Relaxed structures from a DFT study of the Ti vacancy on Si-terminated C49 TiSi2(021)

They can include metastable forms and reference structures, such as a clean host or a free molecule. Learned potentials proposed many of the starting structures, and made any amorphous part.

A slab (Si144Ti71), relaxed in r2SCAN with the first 84 atoms held:
215
Lattice="10.5808 15.2797 0 -10.5808 15.2797 0 0 0 24" pbc="T T F"
Si -1.763 3.046 6.5
Si 1.763 3.046 6.5
Si -7.054 10.686 6.5
Si -3.527 10.686 6.5
Si 0 10.686 6.5
Si 3.527 10.686 6.5
Si 7.054 10.686 6.5
Si -5.29 18.326 6.5
Si -1.764 18.326 6.5
Si 1.763 18.326 6.5
Si 5.29 18.326 6.5
Si 0 25.966 6.5
Si -3.527 7.56 6.866
Si 0 7.56 6.866
Si 3.527 7.56 6.866
Si -8.817 15.2 6.866
Si -5.29 15.2 6.866
Si -1.763 15.2 6.866
Si 1.763 15.2 6.866
Si 5.29 15.2 6.866
Si 8.817 15.2 6.866
Si -3.527 22.839 6.866
Si 0 22.839 6.866
Si 3.527 22.839 6.866
Ti 0 4.976 7.518
Ti -5.29 12.616 7.518
Ti -1.764 12.616 7.518
Ti 1.763 12.616 7.518
Ti 5.29 12.616 7.518
Ti -7.054 20.256 7.518
Ti -3.527 20.256 7.518
Ti 0 20.256 7.518
Ti 3.527 20.256 7.518
Ti 7.054 20.256 7.518
Ti -1.764 27.896 7.518
Ti 1.763 27.896 7.518
Ti 0 1.678 7.794
Ti -5.29 9.318 7.794
Ti -1.763 9.318 7.794
Ti 1.764 9.318 7.794
Ti 5.29 9.318 7.794
Ti -7.054 16.958 7.794
Ti -3.527 16.958 7.794
Ti 0 16.958 7.794
Ti 3.527 16.958 7.794
Ti 7.054 16.958 7.794
Ti -1.764 24.598 7.794
Ti 1.764 24.598 7.794
Si -1.764 6.735 8.446
Si 1.763 6.735 8.446
Si -7.054 14.375 8.446
Si -3.527 14.375 8.446
Si 0 14.375 8.446
Si 3.527 14.375 8.446
Si 7.054 14.375 8.446
Si -5.29 22.015 8.446
Si -1.764 22.015 8.446
Si 1.763 22.015 8.446
Si 5.29 22.015 8.446
Si 0 29.654 8.446
Si -1.764 3.609 8.812
Si 1.764 3.609 8.812
Si -7.054 11.248 8.812
Si -3.527 11.248 8.812
Si 0 11.248 8.812
Si 3.527 11.248 8.812
Si 7.054 11.248 8.812
Si -5.29 18.888 8.812
Si -1.763 18.888 8.812
Si 1.763 18.888 8.812
Si 5.29 18.888 8.812
Si 0 26.528 8.812
Si -3.527 9.022 9.653
Si 0 9.022 9.653
Si 3.527 9.022 9.653
Si -8.817 16.662 9.653
Si -5.29 16.662 9.653
Si -1.764 16.662 9.653
Si 1.763 16.662 9.653
Si 5.29 16.662 9.653
Si 8.817 16.662 9.653
Si -3.527 24.302 9.653
Si 0 24.302 9.653
Si 3.527 24.302 9.653
Si -3.533 5.893 10.036
Si -0.006 5.896 10.028
Si 3.527 5.894 10.021
Si -8.818 13.533 10.041
Si -5.29 13.532 10.043
Si -1.76 13.526 10.037
Si 1.766 13.523 10.035
Si 5.288 13.518 10.038
Si 8.814 13.527 10.038
Si -3.52 21.173 10.011
Si 0.001 21.173 10.037
Si 3.522 21.169 10.041
Ti -3.523 18.608 10.649
Ti -0.008 3.322 10.67
Ti 5.287 10.939 10.668
Ti -5.29 10.961 10.669
Ti -1.763 10.956 10.667
Ti 1.766 10.951 10.662
Ti -7.042 18.604 10.679
Ti 0.005 18.603 10.667
Ti 3.525 18.6 10.668
Ti 7.051 18.6 10.668
Ti -1.767 26.237 10.662
Ti 1.764 26.241 10.669
Ti 5.293 7.677 10.928
Ti 0.001 0.026 10.988
Ti -5.291 7.665 10.986
Ti -1.754 7.661 10.992
Ti 1.774 7.664 10.988
Ti -7.049 15.313 10.991
Ti -3.528 15.312 10.987
Ti 0.004 15.301 10.975
Ti 3.527 15.299 10.981
Ti 7.046 15.3 10.98
Ti -1.776 22.946 10.988
Ti 1.756 22.945 10.987
Si -1.771 5.085 11.625
Si 1.766 5.077 11.637
Si -7.056 12.728 11.635
Si -3.522 12.722 11.63
Si 0.004 12.713 11.623
Si 3.529 12.705 11.626
Si 7.046 12.706 11.627
Si -1.774 20.359 11.63
Si 1.755 20.361 11.638
Si 5.288 20.361 11.632
Si -0.004 27.997 11.626
Si -5.262 20.442 11.724
Si -3.526 9.645 12.005
Si 0.004 9.638 12.006
Si 3.523 9.571 11.996
Si -8.82 17.28 12.001
Si -5.273 17.291 12.024
Si -1.754 17.292 11.991
Si 1.764 17.281 12.001
Si 5.285 17.28 12.002
Si 8.798 17.267 11.989
Si -3.529 24.861 11.996
Si -0.004 24.931 12.001
Si 3.527 24.928 12.001
Si 3.641 7.296 12.826
Si -3.523 7.425 12.829
Si 0.036 7.411 12.837
Si 8.794 15.044 12.821
Si -8.82 15.063 12.833
Si -5.284 15.07 12.842
Si -1.748 15.059 12.813
Si 1.766 15.06 12.822
Si 5.285 15.06 12.825
Si -3.641 22.593 12.822
Si -0.02 22.709 12.826
Si 3.521 22.709 12.827
Si -7.03 19.515 13.118
Si -0.019 4.22 13.245
Si -3.519 19.48 13.178
Si -5.29 11.848 13.284
Si -1.763 11.831 13.286
Si 1.763 11.821 13.265
Si 5.284 11.811 13.284
Si -0.031 19.472 13.308
Si 3.516 19.479 13.29
Si 7.046 19.48 13.287
Si -1.767 27.108 13.268
Si 1.767 27.128 13.294
Ti -0.045 1.583 13.819
Ti -5.292 9.242 13.836
Ti -1.756 9.232 13.841
Ti 1.776 9.23 13.828
Ti 5.283 9.187 13.826
Ti -7.064 16.888 13.846
Ti -3.461 16.862 13.822
Ti 0 16.868 13.825
Ti 3.521 16.876 13.835
Ti 7.045 16.874 13.835
Ti -1.779 24.52 13.816
Ti 1.758 24.526 13.83
Ti -1.753 6.026 14.105
Ti 1.823 6.002 14.135
Ti 0.006 13.643 14.089
Ti 3.525 13.642 14.096
Ti 7.036 13.637 14.098
Ti -7.04 13.686 14.108
Ti -3.535 13.663 14.094
Ti -1.794 21.32 14.124
Ti 1.747 21.309 14.107
Ti 5.287 21.303 14.102
Ti -0.006 28.94 14.092
Si 1.59 3.274 14.801
Si -1.749 3.485 14.8
Si -7.049 11.148 14.814
Si -3.528 11.133 14.809
Si 0.005 11.108 14.796
Si 3.504 11.099 14.792
Si 7.069 11.094 14.791
Si -1.876 18.808 14.818
Si 1.749 18.771 14.815
Si 5.283 18.771 14.811
Si -0.006 26.395 14.793
Si 3.715 7.534 15.11
Si 0.046 7.649 15.132
Si -3.526 7.669 15.125
Si -8.832 15.344 15.128
Si -1.755 15.285 15.11
Si 1.762 15.298 15.12
Si 5.283 15.299 15.122
Si 8.796 15.287 15.121
Si -5.267 15.415 15.14
Si -3.739 22.753 15.11
Si -0.038 22.959 15.121
Si 3.52 22.955 15.123
Si -6.934 19.366 15.445

A slab (Si144Ti71), relaxed in r2SCAN with the first 84 atoms held:
215
Lattice="10.5808 15.2797 0 -10.5808 15.2797 0 0 0 24" pbc="T T F"
Si -1.763 3.046 6.5
Si 1.763 3.046 6.5
Si -7.054 10.686 6.5
Si -3.527 10.686 6.5
Si 0 10.686 6.5
Si 3.527 10.686 6.5
Si 7.054 10.686 6.5
Si -5.29 18.326 6.5
Si -1.764 18.326 6.5
Si 1.763 18.326 6.5
Si 5.29 18.326 6.5
Si 0 25.966 6.5
Si -3.527 7.56 6.866
Si 0 7.56 6.866
Si 3.527 7.56 6.866
Si -8.817 15.2 6.866
Si -5.29 15.2 6.866
Si -1.763 15.2 6.866
Si 1.763 15.2 6.866
Si 5.29 15.2 6.866
Si 8.817 15.2 6.866
Si -3.527 22.839 6.866
Si 0 22.839 6.866
Si 3.527 22.839 6.866
Ti 0 4.976 7.518
Ti -5.29 12.616 7.518
Ti -1.764 12.616 7.518
Ti 1.763 12.616 7.518
Ti 5.29 12.616 7.518
Ti -7.054 20.256 7.518
Ti -3.527 20.256 7.518
Ti 0 20.256 7.518
Ti 3.527 20.256 7.518
Ti 7.054 20.256 7.518
Ti -1.764 27.896 7.518
Ti 1.763 27.896 7.518
Ti 0 1.678 7.794
Ti -5.29 9.318 7.794
Ti -1.763 9.318 7.794
Ti 1.764 9.318 7.794
Ti 5.29 9.318 7.794
Ti -7.054 16.958 7.794
Ti -3.527 16.958 7.794
Ti 0 16.958 7.794
Ti 3.527 16.958 7.794
Ti 7.054 16.958 7.794
Ti -1.764 24.598 7.794
Ti 1.764 24.598 7.794
Si -1.764 6.735 8.446
Si 1.763 6.735 8.446
Si -7.054 14.375 8.446
Si -3.527 14.375 8.446
Si 0 14.375 8.446
Si 3.527 14.375 8.446
Si 7.054 14.375 8.446
Si -5.29 22.015 8.446
Si -1.764 22.015 8.446
Si 1.763 22.015 8.446
Si 5.29 22.015 8.446
Si 0 29.654 8.446
Si -1.764 3.609 8.812
Si 1.764 3.609 8.812
Si -7.054 11.248 8.812
Si -3.527 11.248 8.812
Si 0 11.248 8.812
Si 3.527 11.248 8.812
Si 7.054 11.248 8.812
Si -5.29 18.888 8.812
Si -1.763 18.888 8.812
Si 1.763 18.888 8.812
Si 5.29 18.888 8.812
Si 0 26.528 8.812
Si -3.527 9.022 9.653
Si 0 9.022 9.653
Si 3.527 9.022 9.653
Si -8.817 16.662 9.653
Si -5.29 16.662 9.653
Si -1.764 16.662 9.653
Si 1.763 16.662 9.653
Si 5.29 16.662 9.653
Si 8.817 16.662 9.653
Si -3.527 24.302 9.653
Si 0 24.302 9.653
Si 3.527 24.302 9.653
Si -3.525 5.893 10.038
Si 0.005 5.892 10.041
Si 3.525 5.887 10.021
Si -8.817 13.53 10.037
Si -5.29 13.531 10.037
Si -1.764 13.53 10.037
Si 1.766 13.527 10.037
Si 5.29 13.523 10.039
Si 8.815 13.527 10.037
Si -3.525 21.166 10.021
Si -0.005 21.172 10.041
Si 3.525 21.172 10.039
Ti -0.003 3.324 10.666
Ti 5.29 10.942 10.67
Ti -5.29 10.959 10.668
Ti -1.761 10.957 10.668
Ti 1.766 10.954 10.664
Ti -7.045 18.61 10.676
Ti -3.536 18.61 10.676
Ti 0.003 18.604 10.666
Ti 3.526 18.602 10.669
Ti 7.054 18.602 10.669
Ti -1.765 26.234 10.664
Ti 1.762 26.237 10.668
Ti 5.291 7.668 10.924
Ti -0.004 0.025 10.981
Ti -5.29 7.667 10.983
Ti -1.753 7.665 10.99
Ti 1.782 7.662 10.997
Ti -7.055 15.302 10.979
Ti -3.525 15.302 10.979
Ti 0.004 15.304 10.981
Ti 3.528 15.302 10.984
Ti 7.053 15.302 10.984
Ti -1.782 22.941 10.997
Ti 1.753 22.945 10.99
Si -1.762 5.087 11.632
Si 1.771 5.084 11.631
Si -7.055 12.722 11.63
Si -3.526 12.722 11.63
Si 0.002 12.717 11.626
Si 3.529 12.71 11.628
Si 7.052 12.71 11.628
Si -1.772 20.364 11.632
Si 1.762 20.367 11.632
Si 5.29 20.366 11.631
Si -0.002 27.997 11.626
Si -5.291 20.417 11.678
Si -3.525 9.646 12.002
Si 0.008 9.646 12.005
Si 3.528 9.585 11.992
Si -8.823 17.298 11.995
Si -5.29 17.268 12
Si -1.758 17.298 11.995
Si 1.764 17.284 12.002
Si 5.29 17.284 12.003
Si 8.816 17.284 12.002
Si -3.528 24.865 11.992
Si -0.007 24.925 12.005
Si 3.525 24.925 12.002
Si 3.651 7.321 12.825
Si -3.523 7.427 12.826
Si 0.027 7.425 12.831
Si -8.823 15.073 12.821
Si -5.29 15.052 12.824
Si -1.758 15.073 12.821
Si 1.766 15.066 12.828
Si 5.29 15.065 12.828
Si 8.814 15.066 12.828
Si -3.65 22.602 12.826
Si -0.027 22.704 12.831
Si 3.523 22.707 12.826
Si 0.005 4.21 13.286
Si -5.29 11.84 13.29
Si -1.764 11.836 13.285
Si 1.763 11.826 13.271
Si 5.29 11.834 13.281
Si -7.025 19.48 13.282
Si -3.557 19.481 13.283
Si -0.005 19.49 13.287
Si 3.525 19.485 13.29
Si 7.056 19.485 13.29
Si -1.763 27.106 13.271
Si 1.764 27.115 13.285
Ti -0.001 1.6 13.834
Ti -5.29 9.24 13.832
Ti -1.756 9.236 13.832
Ti 1.796 9.24 13.828
Ti 5.29 9.217 13.797
Ti -7.076 16.871 13.804
Ti -3.505 16.872 13.804
Ti 0.001 16.88 13.834
Ti 3.525 16.881 13.839
Ti 7.056 16.881 13.839
Ti -1.795 24.52 13.828
Ti 1.756 24.515 13.832
Ti -1.753 6.036 14.107
Ti 1.808 6.032 14.124
Ti 0.006 13.65 14.098
Ti 3.528 13.649 14.098
Ti 7.053 13.649 14.098
Ti -7.054 13.669 14.103
Ti -3.526 13.669 14.103
Ti -1.808 21.312 14.124
Ti 1.753 21.316 14.107
Ti 5.29 21.306 14.102
Ti -0.006 28.929 14.098
Si -1.76 3.505 14.813
Si 1.774 3.51 14.791
Si -7.058 11.132 14.813
Si -3.523 11.132 14.813
Si 0.006 11.106 14.797
Si 3.517 11.098 14.787
Si 7.065 11.098 14.787
Si -5.291 18.65 14.809
Si -1.775 18.79 14.791
Si 1.76 18.785 14.813
Si 5.29 18.774 14.811
Si -0.006 26.385 14.797
Si 3.902 7.373 15.116
Si -3.523 7.679 15.121
Si 0.057 7.676 15.127
Si -8.827 15.303 15.119
Si -1.754 15.303 15.119
Si 1.764 15.305 15.125
Si 5.29 15.303 15.124
Si 8.816 15.305 15.125
Si -5.29 15.357 15.122
Si -3.902 22.652 15.116
Si -0.056 22.956 15.127
Si 3.523 22.959 15.121

A slab (Si144Ti71), relaxed in r2SCAN with the first 84 atoms held:
215
Lattice="10.5808 15.2797 0 -10.5808 15.2797 0 0 0 24" pbc="T T F"
Si -1.763 3.046 6.5
Si 1.763 3.046 6.5
Si -7.054 10.686 6.5
Si -3.527 10.686 6.5
Si 0 10.686 6.5
Si 3.527 10.686 6.5
Si 7.054 10.686 6.5
Si -5.29 18.326 6.5
Si -1.764 18.326 6.5
Si 1.763 18.326 6.5
Si 5.29 18.326 6.5
Si 0 25.966 6.5
Si -3.527 7.56 6.866
Si 0 7.56 6.866
Si 3.527 7.56 6.866
Si -8.817 15.2 6.866
Si -5.29 15.2 6.866
Si -1.763 15.2 6.866
Si 1.763 15.2 6.866
Si 5.29 15.2 6.866
Si 8.817 15.2 6.866
Si -3.527 22.839 6.866
Si 0 22.839 6.866
Si 3.527 22.839 6.866
Ti 0 4.976 7.518
Ti -5.29 12.616 7.518
Ti -1.764 12.616 7.518
Ti 1.763 12.616 7.518
Ti 5.29 12.616 7.518
Ti -7.054 20.256 7.518
Ti -3.527 20.256 7.518
Ti 0 20.256 7.518
Ti 3.527 20.256 7.518
Ti 7.054 20.256 7.518
Ti -1.764 27.896 7.518
Ti 1.763 27.896 7.518
Ti 0 1.678 7.794
Ti -5.29 9.318 7.794
Ti -1.763 9.318 7.794
Ti 1.764 9.318 7.794
Ti 5.29 9.318 7.794
Ti -7.054 16.958 7.794
Ti -3.527 16.958 7.794
Ti 0 16.958 7.794
Ti 3.527 16.958 7.794
Ti 7.054 16.958 7.794
Ti -1.764 24.598 7.794
Ti 1.764 24.598 7.794
Si -1.764 6.735 8.446
Si 1.763 6.735 8.446
Si -7.054 14.375 8.446
Si -3.527 14.375 8.446
Si 0 14.375 8.446
Si 3.527 14.375 8.446
Si 7.054 14.375 8.446
Si -5.29 22.015 8.446
Si -1.764 22.015 8.446
Si 1.763 22.015 8.446
Si 5.29 22.015 8.446
Si 0 29.654 8.446
Si -1.764 3.609 8.812
Si 1.764 3.609 8.812
Si -7.054 11.248 8.812
Si -3.527 11.248 8.812
Si 0 11.248 8.812
Si 3.527 11.248 8.812
Si 7.054 11.248 8.812
Si -5.29 18.888 8.812
Si -1.763 18.888 8.812
Si 1.763 18.888 8.812
Si 5.29 18.888 8.812
Si 0 26.528 8.812
Si -3.527 9.022 9.653
Si 0 9.022 9.653
Si 3.527 9.022 9.653
Si -8.817 16.662 9.653
Si -5.29 16.662 9.653
Si -1.764 16.662 9.653
Si 1.763 16.662 9.653
Si 5.29 16.662 9.653
Si 8.817 16.662 9.653
Si -3.527 24.302 9.653
Si 0 24.302 9.653
Si 3.527 24.302 9.653
Si -3.521 5.892 10.044
Si -0.003 5.894 10.032
Si 3.526 5.892 10.017
Si -8.818 13.528 10.038
Si -5.289 13.529 10.042
Si -1.764 13.53 10.039
Si 1.764 13.528 10.036
Si 5.288 13.522 10.037
Si 8.811 13.524 10.037
Si -3.514 21.177 10.008
Si -0.002 21.172 10.042
Si 3.527 21.171 10.042
Ti -0.011 3.321 10.654
Ti 5.286 10.943 10.668
Ti -5.289 10.96 10.672
Ti -1.76 10.956 10.669
Ti 1.764 10.955 10.664
Ti -7.046 18.603 10.671
Ti -3.534 18.616 10.677
Ti 0 18.605 10.67
Ti 3.526 18.603 10.67
Ti 7.054 18.604 10.672
Ti -1.765 26.236 10.663
Ti 1.762 26.239 10.67
Ti 5.296 7.679 10.917
Ti -0.005 0.028 10.981
Ti -5.286 7.666 10.988
Ti -1.746 7.661 10.995
Ti 1.783 7.657 10.995
Ti -7.061 15.302 10.975
Ti -3.526 15.305 10.985
Ti 0.001 15.306 10.982
Ti 3.525 15.302 10.983
Ti 7.047 15.3 10.977
Ti -1.777 22.945 10.993
Ti 1.755 22.944 10.991
Si 1.756 5.076 11.644
Si -7.055 12.725 11.634
Si -3.523 12.719 11.634
Si 0.001 12.717 11.627
Si 3.526 12.711 11.626
Si 7.046 12.707 11.626
Si -1.778 20.365 11.637
Si 1.759 20.365 11.637
Si 5.295 20.363 11.636
Si -0.006 27.998 11.627
Si -1.735 5.072 11.657
Si -5.271 20.436 11.692
Si -3.519 9.643 12.005
Si 0.013 9.634 12.009
Si 3.523 9.574 11.987
Si -8.848 17.301 12.013
Si -5.287 17.254 11.979
Si -1.763 17.293 11.994
Si 1.761 17.286 12.002
Si 5.288 17.284 12.002
Si 8.802 17.27 11.99
Si -3.525 24.873 11.989
Si -0.006 24.927 12.005
Si 3.527 24.927 12.002
Si 3.667 7.297 12.828
Si -3.512 7.423 12.832
Si 0.051 7.406 12.839
Si -5.289 15.047 12.833
Si 8.795 15.04 12.814
Si -8.833 15.059 12.82
Si -1.758 15.07 12.827
Si 1.763 15.069 12.828
Si 5.287 15.063 12.823
Si -3.65 22.61 12.816
Si -0.026 22.706 12.831
Si 3.526 22.708 12.828
Si -7.023 19.514 13.096
Si 0.041 4.197 13.264
Si -5.291 11.849 13.302
Si -1.763 11.835 13.288
Si 1.763 11.828 13.269
Si 5.285 11.83 13.278
Si -3.578 19.511 13.262
Si -0.017 19.492 13.296
Si 3.525 19.485 13.295
Si 7.067 19.479 13.301
Si -1.768 27.103 13.274
Si 1.762 27.123 13.288
Ti -0.062 1.564 13.815
Ti -5.285 9.244 13.831
Ti -1.743 9.232 13.842
Ti 1.802 9.238 13.836
Ti 5.288 9.224 13.792
Ti -7.072 16.83 13.762
Ti -3.526 16.901 13.825
Ti -0.005 16.886 13.834
Ti 3.524 16.882 13.837
Ti 7.051 16.872 13.829
Ti -1.793 24.52 13.824
Ti 1.758 24.519 13.834
Ti -1.734 6.03 14.126
Ti 7.044 13.642 14.092
Ti -7.066 13.679 14.113
Ti -3.527 13.677 14.102
Ti 0.003 13.654 14.098
Ti 3.524 13.653 14.097
Ti -1.817 21.324 14.126
Ti 1.751 21.319 14.11
Ti 5.295 21.307 14.106
Ti -0.005 28.931 14.097
Ti 1.886 6.006 14.155
Si -1.709 3.492 14.797
Si -7.06 11.145 14.815
Si -3.525 11.13 14.813
Si 0.008 11.113 14.799
Si 3.513 11.108 14.788
Si 7.061 11.095 14.786
Si -1.818 18.808 14.801
Si 1.753 18.785 14.814
Si 5.294 18.771 14.813
Si -0.006 26.393 14.797
Si -5.279 18.514 14.928
Si 3.847 7.484 15.117
Si 0.085 7.644 15.134
Si -3.511 7.669 15.127
Si -1.76 15.316 15.124
Si 1.76 15.31 15.124
Si 5.287 15.301 15.121
Si 8.803 15.285 15.111
Si -8.842 15.38 15.113
Si -5.301 15.398 15.124
Si -3.853 22.701 15.105
Si -0.052 22.961 15.126
Si 3.529 22.961 15.123
Si -7.532 19.046 15.313

A slab (Si144Ti71), relaxed in r2SCAN with the first 84 atoms held:
215
Lattice="10.5808 15.2797 0 -10.5808 15.2797 0 0 0 24" pbc="T T F"
Si -1.763 3.046 6.5
Si 1.763 3.046 6.5
Si -7.054 10.686 6.5
Si -3.527 10.686 6.5
Si 0 10.686 6.5
Si 3.527 10.686 6.5
Si 7.054 10.686 6.5
Si -5.29 18.326 6.5
Si -1.764 18.326 6.5
Si 1.763 18.326 6.5
Si 5.29 18.326 6.5
Si 0 25.966 6.5
Si -3.527 7.56 6.866
Si 0 7.56 6.866
Si 3.527 7.56 6.866
Si -8.817 15.2 6.866
Si -5.29 15.2 6.866
Si -1.763 15.2 6.866
Si 1.763 15.2 6.866
Si 5.29 15.2 6.866
Si 8.817 15.2 6.866
Si -3.527 22.839 6.866
Si 0 22.839 6.866
Si 3.527 22.839 6.866
Ti 0 4.976 7.518
Ti -5.29 12.616 7.518
Ti -1.764 12.616 7.518
Ti 1.763 12.616 7.518
Ti 5.29 12.616 7.518
Ti -7.054 20.256 7.518
Ti -3.527 20.256 7.518
Ti 0 20.256 7.518
Ti 3.527 20.256 7.518
Ti 7.054 20.256 7.518
Ti -1.764 27.896 7.518
Ti 1.763 27.896 7.518
Ti 0 1.678 7.794
Ti -5.29 9.318 7.794
Ti -1.763 9.318 7.794
Ti 1.764 9.318 7.794
Ti 5.29 9.318 7.794
Ti -7.054 16.958 7.794
Ti -3.527 16.958 7.794
Ti 0 16.958 7.794
Ti 3.527 16.958 7.794
Ti 7.054 16.958 7.794
Ti -1.764 24.598 7.794
Ti 1.764 24.598 7.794
Si -1.764 6.735 8.446
Si 1.763 6.735 8.446
Si -7.054 14.375 8.446
Si -3.527 14.375 8.446
Si 0 14.375 8.446
Si 3.527 14.375 8.446
Si 7.054 14.375 8.446
Si -5.29 22.015 8.446
Si -1.764 22.015 8.446
Si 1.763 22.015 8.446
Si 5.29 22.015 8.446
Si 0 29.654 8.446
Si -1.764 3.609 8.812
Si 1.764 3.609 8.812
Si -7.054 11.248 8.812
Si -3.527 11.248 8.812
Si 0 11.248 8.812
Si 3.527 11.248 8.812
Si 7.054 11.248 8.812
Si -5.29 18.888 8.812
Si -1.763 18.888 8.812
Si 1.763 18.888 8.812
Si 5.29 18.888 8.812
Si 0 26.528 8.812
Si -3.527 9.022 9.653
Si 0 9.022 9.653
Si 3.527 9.022 9.653
Si -8.817 16.662 9.653
Si -5.29 16.662 9.653
Si -1.764 16.662 9.653
Si 1.763 16.662 9.653
Si 5.29 16.662 9.653
Si 8.817 16.662 9.653
Si -3.527 24.302 9.653
Si 0 24.302 9.653
Si 3.527 24.302 9.653
Si -3.527 5.888 10.036
Si -0.004 5.891 10.033
Si 3.526 5.882 10.032
Si -8.815 13.53 10.037
Si -5.293 13.53 10.042
Si -1.76 13.53 10.042
Si 1.761 13.53 10.037
Si 5.29 13.526 10.037
Si 8.818 13.526 10.037
Si -3.527 21.168 10.032
Si 0 21.162 10.032
Si 3.531 21.17 10.033
Ti -3.527 18.599 10.629
Ti 0.001 3.315 10.665
Ti -5.288 10.955 10.664
Ti -1.765 10.955 10.664
Ti 1.764 10.957 10.667
Ti 5.292 10.953 10.667
Ti -7.047 18.581 10.657
Ti -0.007 18.581 10.657
Ti 3.526 18.595 10.665
Ti 7.054 18.596 10.665
Ti -1.765 26.233 10.667
Ti 1.763 26.236 10.667
Ti -0.001 0.023 10.982
Ti -5.29 7.663 10.982
Ti -1.764 7.663 10.982
Ti 1.764 7.661 10.983
Ti 5.289 7.658 10.98
Ti -7.053 15.299 10.981
Ti -3.527 15.315 10.972
Ti -0.001 15.299 10.98
Ti 3.528 15.302 10.982
Ti 7.054 15.302 10.981
Ti -1.762 22.938 10.98
Ti 1.762 22.941 10.983
Si -1.765 5.079 11.626
Si 1.755 5.079 11.614
Si -7.046 12.72 11.626
Si -3.527 12.724 11.628
Si -0.008 12.72 11.626
Si 3.525 12.717 11.628
Si 7.054 12.716 11.629
Si -5.286 20.347 11.612
Si -1.768 20.347 11.613
Si 1.772 20.358 11.614
Si 5.292 20.359 11.626
Si 0.002 27.997 11.628
Si -3.527 9.645 12.002
Si 0 9.646 12.003
Si 3.529 9.633 12.003
Si -8.812 17.274 11.992
Si 1.759 17.274 11.992
Si 5.29 17.281 12.002
Si 8.818 17.281 12.002
Si -3.527 24.902 12.004
Si -0.002 24.912 12.003
Si 3.527 24.926 12.003
Si -5.187 17.325 12.079
Si -1.867 17.326 12.08
Si -3.527 7.427 12.827
Si -0.001 7.429 12.827
Si 3.535 7.408 12.829
Si -8.811 15.056 12.824
Si -5.256 15.112 12.83
Si -1.798 15.112 12.83
Si 1.757 15.057 12.824
Si 5.291 15.063 12.825
Si 8.817 15.063 12.825
Si -3.527 22.669 12.817
Si -0.008 22.688 12.829
Si 3.528 22.709 12.827
Si -3.527 19.347 13.209
Si -7.082 19.471 13.229
Si 0.029 19.471 13.229
Si -0.005 4.191 13.274
Si -5.285 11.849 13.285
Si -1.768 11.849 13.285
Si 1.756 11.841 13.28
Si 5.292 11.826 13.284
Si 3.532 19.47 13.274
Si 7.054 19.471 13.283
Si -1.765 27.105 13.284
Si 1.771 27.121 13.28
Ti 0.007 1.589 13.831
Ti -5.288 9.237 13.835
Ti -1.766 9.237 13.835
Ti 1.767 9.23 13.836
Ti 5.292 9.218 13.838
Ti -7.045 16.864 13.819
Ti -0.008 16.864 13.819
Ti 3.52 16.869 13.831
Ti 7.054 16.87 13.831
Ti -1.765 24.497 13.838
Ti 1.76 24.51 13.837
Ti -1.762 6.011 14.097
Ti 1.763 6.008 14.097
Ti 7.054 13.649 14.099
Ti -7.042 13.661 14.094
Ti -3.527 13.678 14.112
Ti -0.012 13.661 14.094
Ti 3.532 13.651 14.101
Ti -5.275 21.239 14.095
Ti -1.779 21.239 14.095
Ti 1.764 21.288 14.097
Ti 5.289 21.291 14.097
Ti -0.005 28.931 14.101
Si -5.387 18.686 14.733
Si -1.667 18.687 14.733
Si -1.763 3.481 14.808
Si 1.754 3.482 14.8
Si -7.048 11.131 14.808
Si -3.527 11.119 14.813
Si -0.006 11.131 14.807
Si 3.522 11.127 14.81
Si 7.054 11.118 14.813
Si 1.772 18.762 14.799
Si 5.29 18.761 14.808
Si 0.005 26.407 14.811
Si 3.549 7.636 15.127
Si -3.527 7.66 15.124
Si 0.007 7.659 15.125
Si -8.802 15.288 15.124
Si 1.749 15.288 15.124
Si 5.29 15.303 15.122
Si 8.818 15.303 15.122
Si -5.204 15.394 15.117
Si -1.85 15.394 15.117
Si -3.527 22.917 15.119
Si -0.022 22.916 15.128
Si 3.52 22.939 15.124
